Relaxed structures from a DFT study of these cases:
- MoO2Cl2 adsorbed on a full inhibitor layer of benzotriazole (bound by benzotriazole → C6H4N3* + ½ H2; 5.0 per nm²) on bare TiN(100)
- the reaction MoO2Cl2 → MoO2Cl* + Cl* at a full inhibitor layer of benzotriazole (bound by benzotriazole → C6H4N3* + ½ H2; 5.0 per nm²) on bare TiN(100)
- MoO2Cl2 adsorbed on a full inhibitor layer of benzotriazole (bound by benzotriazole → C6H4N3* + ½ H2; 5.0 per nm²), less one molecule per cell, on bare TiN(100)
- the reaction MoO2Cl2 → MoO2Cl2* (between the inhibitors) at a full inhibitor layer of benzotriazole (bound by benzotriazole → C6H4N3* + ½ H2; 5.0 per nm²), less one molecule per cell, on bare TiN(100)
- the reaction [C6H4N3]* + MoO2Cl2 → Cl* + [C6H4N3]MoO2Cl* at a full inhibitor layer of benzotriazole (bound by benzotriazole → C6H4N3* + ½ H2; 5.0 per nm²), less one molecule per cell, on bare TiN(100)

They can include metastable forms and reference structures, such as a clean host or a free molecule. Learned potentials proposed many of the starting structures, and made any amorphous part.

A slab (C54Cl2H36MoN107O2Ti80), relaxed in r2SCAN+rVV10 with the first 80 atoms held:
282
Lattice="13.3585 0 0 0 13.3585 0 0 0 30" pbc="T T F"
N 0 0 6
N 6.679 0 6
Ti 4.676 0.668 6
Ti 11.355 0.668 6
N 2.672 1.336 6
N 9.351 1.336 6
Ti 0.668 2.004 6
Ti 7.347 2.004 6
N 5.343 2.672 6
N 12.023 2.672 6
Ti 3.34 3.34 6
Ti 10.019 3.34 6
N 1.336 4.008 6
N 8.015 4.008 6
Ti 6.011 4.676 6
Ti 12.691 4.676 6
N 4.008 5.343 6
N 10.687 5.343 6
Ti 2.004 6.011 6
Ti 8.683 6.011 6
N 0 6.679 6
N 6.679 6.679 6
Ti 4.676 7.347 6
Ti 11.355 7.347 6
N 2.672 8.015 6
N 9.351 8.015 6
Ti 0.668 8.683 6
Ti 7.347 8.683 6
N 5.343 9.351 6
N 12.023 9.351 6
Ti 3.34 10.019 6
Ti 10.019 10.019 6
N 1.336 10.687 6
N 8.015 10.687 6
Ti 6.011 11.355 6
Ti 12.691 11.355 6
N 4.008 12.023 6
N 10.687 12.023 6
Ti 2.004 12.691 6
Ti 8.683 12.691 6
Ti 0 0 8.112
Ti 6.679 0 8.112
N 4.676 0.668 8.112
N 11.355 0.668 8.112
Ti 2.672 1.336 8.112
Ti 9.351 1.336 8.112
N 0.668 2.004 8.112
N 7.347 2.004 8.112
Ti 5.343 2.672 8.112
Ti 12.023 2.672 8.112
N 3.34 3.34 8.112
N 10.019 3.34 8.112
Ti 1.336 4.008 8.112
Ti 8.015 4.008 8.112
N 6.011 4.676 8.112
N 12.691 4.676 8.112
Ti 4.008 5.343 8.112
Ti 10.687 5.343 8.112
N 2.004 6.011 8.112
N 8.683 6.011 8.112
Ti 0 6.679 8.112
Ti 6.679 6.679 8.112
N 4.676 7.347 8.112
N 11.355 7.347 8.112
Ti 2.672 8.015 8.112
Ti 9.351 8.015 8.112
N 0.668 8.683 8.112
N 7.347 8.683 8.112
Ti 5.343 9.351 8.112
Ti 12.023 9.351 8.112
N 3.34 10.019 8.112
N 10.019 10.019 8.112
Ti 1.336 10.687 8.112
Ti 8.015 10.687 8.112
N 6.011 11.355 8.112
N 12.691 11.355 8.112
Ti 4.008 12.023 8.112
Ti 10.687 12.023 8.112
N 2.004 12.691 8.112
N 8.683 12.691 8.112
N 6.69 0.008 10.24
Ti 4.695 0.665 10.219
Ti 11.355 0.661 10.248
N 2.677 1.33 10.243
Ti 0.652 1.996 10.213
Ti 7.356 2.025 10.231
N 5.342 2.677 10.246
Ti 3.346 3.361 10.242
Ti 6.01 4.693 10.241
Ti 12.697 4.665 10.228
Ti 1.996 6.006 10.246
Ti 8.659 6.006 10.24
Ti 11.357 7.335 10.228
Ti 4.669 7.356 10.237
N 9.342 8.009 10.231
Ti 7.335 8.683 10.237
Ti 3.337 10.021 10.227
Ti 10.027 10.019 10.223
N 8.022 10.685 10.246
Ti 6.027 11.356 10.214
N 4.015 12.025 10.237
Ti 1.997 12.657 10.216
Ti 8.697 12.702 10.228
N 9.359 1.344 10.272
N 12.013 2.664 10.253
Ti 10.013 3.337 10.255
N 1.344 4 10.261
N 8.013 4.018 10.277
N 10.675 5.335 10.251
N 4.002 5.352 10.264
N 0.001 6.668 10.266
N 6.669 6.694 10.279
N 2.658 8.014 10.251
Ti 0.647 8.678 10.251
N 12.02 9.345 10.276
N 5.342 9.361 10.264
N 1.325 10.672 10.278
Ti 12.686 11.345 10.255
N 10.695 12.023 10.265
N 13.356 13.344 10.266
Ti 2.676 1.322 12.238
N 0.694 1.969 12.197
N 7.349 2.019 12.205
N 12.706 4.647 12.21
N 6 4.706 12.223
N 11.36 7.325 12.214
N 3.335 10.034 12.208
N 10.029 10.006 12.202
N 6.075 11.386 12.247
N 8.701 12.695 12.205
N 4.632 7.415 12.267
Ti 9.315 7.992 12.318
N 0.605 8.652 12.302
N 2.05 12.655 12.273
N 4.687 0.668 12.378
N 11.354 0.665 12.405
Ti 9.334 1.378 12.439
Ti 5.335 2.647 12.355
Ti 12.038 2.673 12.36
N 3.345 3.328 12.407
N 10.007 3.343 12.422
Ti 1.371 3.972 12.385
Ti 7.966 4.056 12.447
Ti 4.016 5.345 12.392
Ti 10.668 5.338 12.355
N 1.995 6 12.416
N 8.657 6.014 12.406
Ti 13.349 6.623 12.418
Ti 2.654 8.006 12.357
N 7.33 8.706 12.412
Ti 11.979 9.309 12.434
Ti 5.327 9.412 12.399
Ti 1.344 10.665 12.43
Ti 8.041 10.673 12.367
N 12.684 11.333 12.401
Ti 10.684 12.042 12.416
Ti 4.008 12.064 12.359
Ti 0.02 13.343 12.407
Ti 6.707 13.347 12.352
Ti 6.639 6.749 12.45
N 7.433 0.292 14.321
N 6.014 2.974 14.322
N 11.404 5.61 14.33
N 9.936 8.221 14.261
N 2.356 8.708 14.318
N 4.365 11.539 14.333
N 8.54 1.081 14.438
N 12.827 2.945 14.354
N 0.776 3.355 14.439
N 4.727 5.772 14.375
N 4.945 10.301 14.4
N 8.802 10.983 14.354
N 9.965 11.695 14.411
N 7.103 3.769 14.484
N 12.667 6.094 14.474
N 5.801 6.597 14.501
N 11.122 8.811 14.534
N 1.783 9.927 14.507
Cl 0.664 0.13 14.63
N 9.315 7.717 15.282
N 5.454 2.596 15.434
N 10.873 5.169 15.427
N 2.747 8.123 15.407
H 3.48 0.653 15.534
N 12.352 2.495 15.466
N 4.162 5.472 15.503
N 8.386 10.575 15.515
N 6.968 13.223 15.453
N 5.255 9.964 15.608
C 4.323 12.006 15.601
C 1.146 3.093 15.705
C 10.287 11.756 15.729
C 8.739 1.206 15.78
C 7.198 3.958 15.831
C 12.959 5.915 15.794
C 5.874 6.882 15.836
H 3.263 3.567 15.877
C 11.252 8.668 15.886
C 1.829 10.12 15.861
H 12.053 12.997 15.902
H 10.284 2.689 16.073
H 1.689 6.421 16.095
H 7.364 8.427 16.122
C 3.876 13.21 16.144
H 8.763 5.411 16.175
H 0.928 12.035 16.342
C 7.76 0.404 16.412
C 0 2.584 16.376
C 2.372 3.23 16.384
C 6.175 3.177 16.424
C 11.802 5.361 16.395
C 10.099 7.988 16.35
C 2.417 8.959 16.418
C 4.887 10.996 16.412
C 9.287 11.034 16.421
C 11.321 12.394 16.418
C 9.599 2 16.539
C 4.852 6.132 16.462
H 13.112 9.586 16.473
C 8.016 4.773 16.622
C 0.761 6.104 16.551
C 6.652 7.768 16.589
C 1.388 11.139 16.718
C 12.237 9.052 16.793
C 3.995 13.345 17.509
C 13.337 2.359 17.737
C 2.369 3.01 17.728
C 9.894 7.703 17.703
C 7.696 0.277 17.803
C 6.021 3.095 17.813
C 11.729 5.093 17.764
C 4.654 6.154 17.847
C 2.543 8.767 17.797
C 9.318 10.897 17.812
C 4.989 11.147 17.798
C 11.341 12.242 17.788
C 9.51 1.879 17.908
C 0.674 5.837 17.901
C 6.424 7.803 17.947
H 3.66 0.902 17.975
C 7.817 4.712 17.983
H 8.99 7.206 18.024
C 12.037 8.751 18.123
C 1.526 10.943 18.073
H 12.421 2.075 18.24
H 10.817 4.706 18.2
H 2.998 7.868 18.183
H 5.3 2.419 18.253
H 3.275 3.187 18.296
H 3.893 5.533 18.305
H 8.542 10.348 18.33
C 4.529 12.331 18.331
H 6.957 12.994 18.262
C 1.191 2.577 18.447
H 5.393 10.353 18.412
H 12.131 12.713 18.364
C 8.595 1.011 18.537
H 10.146 2.497 18.533
C 12.853 5.362 18.511
H 1.552 5.983 18.52
C 10.361 11.496 18.477
C 6.856 3.869 18.578
H 8.427 5.328 18.635
C 5.459 6.993 18.581
C 10.879 8.089 18.578
H 7.008 8.485 18.556
C 2.09 9.77 18.615
H 1.182 11.714 18.749
H 12.791 9.05 18.839
H 1.01 3.178 19.393
H 4.566 12.502 19.4
H 8.584 0.95 19.619
H 12.842 5.193 19.582
H 10.771 7.886 19.638
H 10.431 11.414 19.555
H 6.775 3.838 19.659
H 5.344 7.049 19.657
H 2.17 9.673 19.692
O 0.574 13.296 20.119
Mo 1.462 1.377 20.277
O 3.131 1.163 20.494
Cl 0.565 2.673 21.952

A slab (C54H36N107Ti80), relaxed in r2SCAN+rVV10 with the first 80 atoms held:
277
Lattice="13.3585 0 0 0 13.3585 0 0 0 27.5" pbc="T T F"
N 0 0 6
N 6.679 0 6
Ti 4.676 0.668 6
Ti 11.355 0.668 6
N 2.672 1.336 6
N 9.351 1.336 6
Ti 0.668 2.004 6
Ti 7.347 2.004 6
N 5.343 2.672 6
N 12.023 2.672 6
Ti 3.34 3.34 6
Ti 10.019 3.34 6
N 1.336 4.008 6
N 8.015 4.008 6
Ti 6.011 4.676 6
Ti 12.691 4.676 6
N 4.008 5.343 6
N 10.687 5.343 6
Ti 2.004 6.011 6
Ti 8.683 6.011 6
N 0 6.679 6
N 6.679 6.679 6
Ti 4.676 7.347 6
Ti 11.355 7.347 6
N 2.672 8.015 6
N 9.351 8.015 6
Ti 0.668 8.683 6
Ti 7.347 8.683 6
N 5.343 9.351 6
N 12.023 9.351 6
Ti 3.34 10.019 6
Ti 10.019 10.019 6
N 1.336 10.687 6
N 8.015 10.687 6
Ti 6.011 11.355 6
Ti 12.691 11.355 6
N 4.008 12.023 6
N 10.687 12.023 6
Ti 2.004 12.691 6
Ti 8.683 12.691 6
Ti 0 0 8.112
Ti 6.679 0 8.112
N 4.676 0.668 8.112
N 11.355 0.668 8.112
Ti 2.672 1.336 8.112
Ti 9.351 1.336 8.112
N 0.668 2.004 8.112
N 7.347 2.004 8.112
Ti 5.343 2.672 8.112
Ti 12.023 2.672 8.112
N 3.34 3.34 8.112
N 10.019 3.34 8.112
Ti 1.336 4.008 8.112
Ti 8.015 4.008 8.112
N 6.011 4.676 8.112
N 12.691 4.676 8.112
Ti 4.008 5.343 8.112
Ti 10.687 5.343 8.112
N 2.004 6.011 8.112
N 8.683 6.011 8.112
Ti 0 6.679 8.112
Ti 6.679 6.679 8.112
N 4.676 7.347 8.112
N 11.355 7.347 8.112
Ti 2.672 8.015 8.112
Ti 9.351 8.015 8.112
N 0.668 8.683 8.112
N 7.347 8.683 8.112
Ti 5.343 9.351 8.112
Ti 12.023 9.351 8.112
N 3.34 10.019 8.112
N 10.019 10.019 8.112
Ti 1.336 10.687 8.112
Ti 8.015 10.687 8.112
N 6.011 11.355 8.112
N 12.691 11.355 8.112
Ti 4.008 12.023 8.112
Ti 10.687 12.023 8.112
N 2.004 12.691 8.112
N 8.683 12.691 8.112
N 6.688 0.009 10.246
Ti 4.697 0.665 10.223
Ti 11.337 0.664 10.235
N 2.68 1.33 10.243
Ti 0.667 2.011 10.203
Ti 7.357 2.023 10.229
N 5.343 2.678 10.246
N 12.016 2.661 10.245
Ti 10.013 3.341 10.245
Ti 3.347 3.362 10.242
Ti 6.009 4.694 10.242
Ti 12.696 4.662 10.227
Ti 8.663 6.005 10.243
Ti 11.357 7.335 10.23
Ti 4.668 7.358 10.241
N 9.343 8.007 10.237
Ti 0.652 8.679 10.246
Ti 7.338 8.68 10.237
Ti 3.338 10.026 10.23
Ti 10.026 10.015 10.222
N 8.018 10.684 10.242
Ti 12.679 11.327 10.248
Ti 6.015 11.362 10.22
N 4.014 12.029 10.25
Ti 2.011 12.657 10.241
Ti 8.692 12.697 10.223
N 13.356 13.344 10.247
N 9.354 1.343 10.261
N 1.344 4.002 10.268
N 8.013 4.018 10.275
N 10.677 5.335 10.255
N 4.002 5.354 10.266
Ti 1.996 6.002 10.251
N 0.002 6.667 10.265
N 6.67 6.693 10.278
N 2.659 8.014 10.257
N 12.019 9.34 10.27
N 5.343 9.361 10.261
N 1.327 10.677 10.263
N 10.692 12.019 10.26
Ti 2.683 1.324 12.235
N 0.705 1.932 12.206
N 7.35 2.019 12.204
N 12.71 4.63 12.212
N 6.001 4.706 12.224
N 11.363 7.318 12.215
N 3.341 10.041 12.206
N 10.03 10.003 12.201
N 8.7 12.695 12.204
Ti 0.001 13.333 12.238
Ti 12.032 2.653 12.335
N 4.636 7.417 12.273
Ti 9.327 7.995 12.329
N 0.606 8.647 12.293
N 6.074 11.391 12.254
Ti 6.716 0.001 12.365
N 4.691 0.672 12.382
N 11.355 0.659 12.386
Ti 9.35 1.374 12.415
Ti 5.334 2.654 12.353
N 3.341 3.33 12.402
N 10.016 3.34 12.409
Ti 1.352 3.982 12.399
Ti 7.972 4.046 12.438
Ti 10.679 5.329 12.361
Ti 4.013 5.351 12.392
N 1.993 6.002 12.425
N 8.664 6.012 12.409
Ti 13.35 6.638 12.411
Ti 6.647 6.741 12.443
Ti 2.649 8.01 12.36
N 7.334 8.703 12.409
Ti 11.989 9.322 12.424
Ti 5.325 9.404 12.39
Ti 1.331 10.688 12.393
Ti 8.028 10.676 12.352
N 12.678 11.339 12.418
Ti 10.676 12.035 12.404
Ti 4.011 12.062 12.382
N 2.004 12.689 12.411
N 12.879 2.721 14.297
N 6.001 2.989 14.321
N 11.469 5.558 14.334
N 10.001 8.223 14.276
N 2.326 8.778 14.341
N 8.771 10.977 14.329
N 7.49 0.338 14.35
N 8.615 1.106 14.411
N 4.718 5.795 14.378
N 1.74 10.005 14.392
N 4.981 10.258 14.387
N 4.414 11.505 14.377
N 9.94 11.673 14.417
N 0.717 3.332 14.455
N 7.125 3.735 14.469
N 12.696 6.126 14.457
N 5.831 6.566 14.505
N 11.184 8.826 14.531
N 12.562 1.908 15.267
N 9.451 7.632 15.291
N 5.438 2.637 15.441
N 11.055 4.956 15.409
N 4.124 5.543 15.505
N 2.729 8.347 15.495
N 8.36 10.496 15.462
N 7.093 13.265 15.507
N 5.39 9.9 15.559
H 3.656 0.613 15.703
C 8.912 1.204 15.735
C 1.18 2.895 15.663
C 13.085 5.856 15.735
C 1.79 10.375 15.693
C 10.274 11.64 15.73
C 4.495 11.957 15.651
C 7.257 3.905 15.812
C 5.915 6.85 15.839
H 0.967 12.384 15.84
H 10.524 2.63 15.939
C 11.389 8.601 15.865
H 3.071 3.884 16.032
H 1.74 6.627 16.011
H 12.074 12.821 15.967
H 8.943 5.224 16.131
H 7.527 8.261 16.131
C 0.198 2.017 16.182
C 12.029 5.131 16.335
C 10.282 7.855 16.335
C 4.103 13.153 16.256
C 7.96 0.416 16.419
C 9.866 1.939 16.439
C 2.319 3.206 16.411
C 6.202 3.179 16.42
C 2.387 9.3 16.396
H 13.246 9.543 16.436
C 5.114 10.929 16.399
C 9.271 10.887 16.386
C 1.366 11.524 16.365
C 11.338 12.192 16.449
C 0.89 6.133 16.458
C 4.843 6.173 16.463
C 8.156 4.642 16.589
C 6.761 7.667 16.599
C 12.404 8.955 16.753
C 0.29 1.476 17.469
C 4.345 13.265 17.606
C 2.391 2.672 17.679
C 12.076 4.715 17.669
C 10.151 7.467 17.671
C 1.506 11.521 17.736
C 8.003 0.254 17.808
C 9.9 1.764 17.805
C 6.075 3.101 17.811
C 0.916 5.724 17.774
C 4.634 6.217 17.846
C 2.51 9.306 17.787
C 9.315 10.638 17.76
C 5.35 11.06 17.77
C 11.371 11.926 17.801
H 12.85 0.861 17.862
C 7.999 4.568 17.955
H 9.272 6.929 17.995
C 6.538 7.71 17.956
H 4.039 0.809 18.114
H 11.234 4.199 18.11
C 12.286 8.536 18.061
C 1.394 1.826 18.21
H 8.538 10.06 18.241
H 5.306 2.494 18.264
H 3.234 2.941 18.304
H 3.84 5.64 18.302
H 2.972 8.475 18.305
H 5.8 10.252 18.332
H 1.218 12.405 18.29
H 7.284 12.983 18.308
H 10.641 2.298 18.387
C 13.208 5.029 18.381
H 1.797 5.936 18.366
C 2.05 10.427 18.441
C 4.95 12.237 18.359
H 12.189 12.308 18.398
C 8.997 0.92 18.482
C 11.173 7.807 18.523
C 10.383 11.157 18.45
C 6.987 3.798 18.563
H 8.686 5.106 18.597
C 5.499 6.989 18.584
H 7.186 8.323 18.573
H 13.077 8.79 18.757
H 1.503 1.457 19.224
H 13.291 4.737 19.421
H 5.096 12.385 19.423
H 2.138 10.493 19.519
H 10.475 10.98 19.515
H 9.081 0.815 19.557
H 6.934 3.762 19.645
H 11.13 7.515 19.566
H 5.388 7.047 19.661

A slab (C54Cl2H36MoN107O2Ti80, net moment 1 μB), relaxed in r2SCAN+rVV10 with the first 80 atoms held:
282
Lattice="13.3585 0 0 0 13.3585 0 0 0 30" pbc="T T F"
N 0 0 6
N 6.679 0 6
Ti 4.676 0.668 6
Ti 11.355 0.668 6
N 2.672 1.336 6
N 9.351 1.336 6
Ti 0.668 2.004 6
Ti 7.347 2.004 6
N 5.343 2.672 6
N 12.023 2.672 6
Ti 3.34 3.34 6
Ti 10.019 3.34 6
N 1.336 4.008 6
N 8.015 4.008 6
Ti 6.011 4.676 6
Ti 12.691 4.676 6
N 4.008 5.343 6
N 10.687 5.343 6
Ti 2.004 6.011 6
Ti 8.683 6.011 6
N 0 6.679 6
N 6.679 6.679 6
Ti 4.676 7.347 6
Ti 11.355 7.347 6
N 2.672 8.015 6
N 9.351 8.015 6
Ti 0.668 8.683 6
Ti 7.347 8.683 6
N 5.343 9.351 6
N 12.023 9.351 6
Ti 3.34 10.019 6
Ti 10.019 10.019 6
N 1.336 10.687 6
N 8.015 10.687 6
Ti 6.011 11.355 6
Ti 12.691 11.355 6
N 4.008 12.023 6
N 10.687 12.023 6
Ti 2.004 12.691 6
Ti 8.683 12.691 6
Ti 0 0 8.112
Ti 6.679 0 8.112
N 4.676 0.668 8.112
N 11.355 0.668 8.112
Ti 2.672 1.336 8.112
Ti 9.351 1.336 8.112
N 0.668 2.004 8.112
N 7.347 2.004 8.112
Ti 5.343 2.672 8.112
Ti 12.023 2.672 8.112
N 3.34 3.34 8.112
N 10.019 3.34 8.112
Ti 1.336 4.008 8.112
Ti 8.015 4.008 8.112
N 6.011 4.676 8.112
N 12.691 4.676 8.112
Ti 4.008 5.343 8.112
Ti 10.687 5.343 8.112
N 2.004 6.011 8.112
N 8.683 6.011 8.112
Ti 0 6.679 8.112
Ti 6.679 6.679 8.112
N 4.676 7.347 8.112
N 11.355 7.347 8.112
Ti 2.672 8.015 8.112
Ti 9.351 8.015 8.112
N 0.668 8.683 8.112
N 7.347 8.683 8.112
Ti 5.343 9.351 8.112
Ti 12.023 9.351 8.112
N 3.34 10.019 8.112
N 10.019 10.019 8.112
Ti 1.336 10.687 8.112
Ti 8.015 10.687 8.112
N 6.011 11.355 8.112
N 12.691 11.355 8.112
Ti 4.008 12.023 8.112
Ti 10.687 12.023 8.112
N 2.004 12.691 8.112
N 8.683 12.691 8.112
N 6.69 0.008 10.24
Ti 4.695 0.665 10.219
Ti 11.355 0.66 10.248
N 2.676 1.33 10.244
Ti 0.653 1.996 10.213
Ti 7.356 2.024 10.231
N 5.342 2.677 10.246
Ti 3.345 3.361 10.242
Ti 6.01 4.693 10.241
Ti 12.698 4.664 10.229
Ti 1.996 6.005 10.245
Ti 8.659 6.005 10.239
Ti 11.356 7.335 10.228
Ti 4.669 7.356 10.236
N 9.342 8.009 10.231
Ti 7.335 8.683 10.236
Ti 3.337 10.021 10.227
Ti 10.027 10.019 10.223
N 8.022 10.685 10.246
Ti 6.026 11.357 10.213
N 4.015 12.026 10.237
Ti 1.996 12.657 10.216
Ti 8.697 12.702 10.228
N 9.36 1.344 10.272
N 12.014 2.664 10.255
Ti 10.013 3.337 10.255
N 1.344 4 10.263
N 8.013 4.018 10.277
N 10.675 5.335 10.252
N 4.002 5.352 10.264
N 0.001 6.668 10.265
N 6.669 6.694 10.279
N 2.658 8.014 10.251
Ti 0.647 8.678 10.25
N 12.02 9.345 10.276
N 5.342 9.361 10.264
N 1.325 10.672 10.278
Ti 12.686 11.344 10.255
N 10.695 12.023 10.265
N 13.356 13.344 10.267
Ti 2.676 1.322 12.239
N 0.69 1.97 12.198
N 7.35 2.019 12.204
N 12.707 4.645 12.21
N 6 4.706 12.222
N 11.359 7.325 12.212
N 3.336 10.035 12.206
N 10.028 10.007 12.201
N 6.075 11.387 12.246
N 8.701 12.696 12.205
N 4.633 7.415 12.266
Ti 9.315 7.992 12.318
N 0.604 8.651 12.302
N 2.049 12.654 12.272
N 4.686 0.668 12.378
N 11.355 0.665 12.405
Ti 9.335 1.379 12.44
Ti 5.334 2.646 12.354
Ti 12.043 2.672 12.36
N 3.345 3.328 12.406
N 10.008 3.343 12.423
Ti 1.371 3.97 12.394
Ti 7.965 4.056 12.448
Ti 4.015 5.344 12.392
Ti 10.667 5.337 12.357
N 1.996 6 12.415
N 8.656 6.014 12.406
Ti 13.349 6.624 12.418
Ti 2.656 8.006 12.355
N 7.329 8.706 12.412
Ti 11.978 9.309 12.437
Ti 5.327 9.412 12.399
Ti 1.343 10.664 12.431
Ti 8.041 10.674 12.368
N 12.684 11.333 12.402
Ti 10.683 12.042 12.417
Ti 4.008 12.064 12.36
Ti 0.019 13.342 12.408
Ti 6.707 13.348 12.353
Ti 6.639 6.749 12.451
N 7.435 0.294 14.321
N 6.012 2.973 14.318
N 11.404 5.613 14.329
N 9.933 8.223 14.259
N 2.366 8.712 14.312
N 4.365 11.54 14.332
N 8.543 1.083 14.436
N 12.843 2.947 14.367
N 4.726 5.771 14.372
N 4.951 10.304 14.397
N 8.8 10.984 14.352
N 9.963 11.696 14.409
N 0.789 3.35 14.455
N 7.103 3.766 14.483
N 12.666 6.103 14.46
N 5.799 6.597 14.501
N 11.12 8.812 14.532
N 1.781 9.925 14.503
Cl 0.666 0.129 14.629
N 9.312 7.721 15.281
N 5.45 2.594 15.428
N 10.885 5.179 15.436
N 2.777 8.137 15.398
H 3.468 0.647 15.541
N 12.358 2.506 15.478
N 4.16 5.466 15.498
N 8.386 10.576 15.513
N 6.972 13.226 15.453
N 5.272 9.97 15.603
C 4.328 12.008 15.601
C 1.152 3.095 15.731
C 10.286 11.759 15.727
C 8.743 1.209 15.778
C 7.196 3.952 15.83
C 12.971 5.935 15.777
C 5.872 6.877 15.837
H 3.266 3.563 15.922
C 11.25 8.67 15.885
C 1.836 10.121 15.856
H 12.05 13.002 15.9
H 10.286 2.695 16.069
H 1.701 6.454 16.051
H 7.36 8.422 16.13
C 3.875 13.208 16.148
H 8.767 5.397 16.182
C 10.096 7.993 16.349
H 0.902 12.019 16.342
C 7.766 0.406 16.411
C 0 2.597 16.392
C 2.37 3.23 16.421
C 6.17 3.172 16.42
C 11.822 5.383 16.394
C 2.445 8.97 16.41
C 4.903 11.001 16.409
C 9.286 11.036 16.419
C 11.319 12.397 16.416
C 9.604 2.004 16.536
C 0.779 6.139 16.519
C 4.851 6.123 16.46
H 13.113 9.583 16.47
C 8.015 4.762 16.626
C 6.648 7.761 16.594
C 1.382 11.132 16.715
C 12.236 9.054 16.791
C 3.996 13.341 17.512
C 9.891 7.708 17.702
C 7.704 0.279 17.803
C 13.322 2.389 17.762
C 2.349 3.017 17.771
C 6.011 3.087 17.808
C 11.765 5.129 17.767
C 4.654 6.136 17.845
C 2.584 8.78 17.789
C 9.317 10.898 17.81
C 5.01 11.15 17.794
C 11.34 12.245 17.786
C 9.516 1.883 17.905
C 0.707 5.889 17.872
H 3.652 0.892 17.984
C 7.813 4.698 17.986
H 8.988 7.209 18.023
C 6.421 7.788 17.952
C 12.035 8.755 18.121
C 1.531 10.937 18.07
H 5.283 2.416 18.244
H 10.86 4.741 18.217
H 3.057 7.889 18.171
H 12.399 2.124 18.262
H 3.894 5.512 18.3
H 8.542 10.349 18.328
C 4.542 12.33 18.331
H 6.967 12.995 18.262
H 3.248 3.192 18.35
H 5.422 10.359 18.406
H 12.129 12.714 18.363
C 8.604 1.013 18.535
H 10.15 2.503 18.53
C 1.162 2.608 18.468
C 12.894 5.414 18.499
H 1.59 6.055 18.478
C 10.361 11.498 18.474
C 6.847 3.857 18.577
H 8.424 5.31 18.64
C 5.458 6.973 18.582
C 10.876 8.095 18.577
H 7.003 8.468 18.564
C 2.118 9.775 18.608
H 1.172 11.698 18.748
H 12.79 9.053 18.837
H 4.578 12.499 19.4
H 1.006 3.11 19.459
H 8.595 0.952 19.617
H 12.896 5.254 19.572
H 10.768 7.893 19.637
H 10.433 11.415 19.552
H 6.762 3.824 19.657
H 5.344 7.022 19.66
H 2.206 9.681 19.685
O 0.448 13.211 20.061
Mo 1.406 1.243 20.279
O 3.07 0.998 20.531
Cl 0.471 2.603 21.901
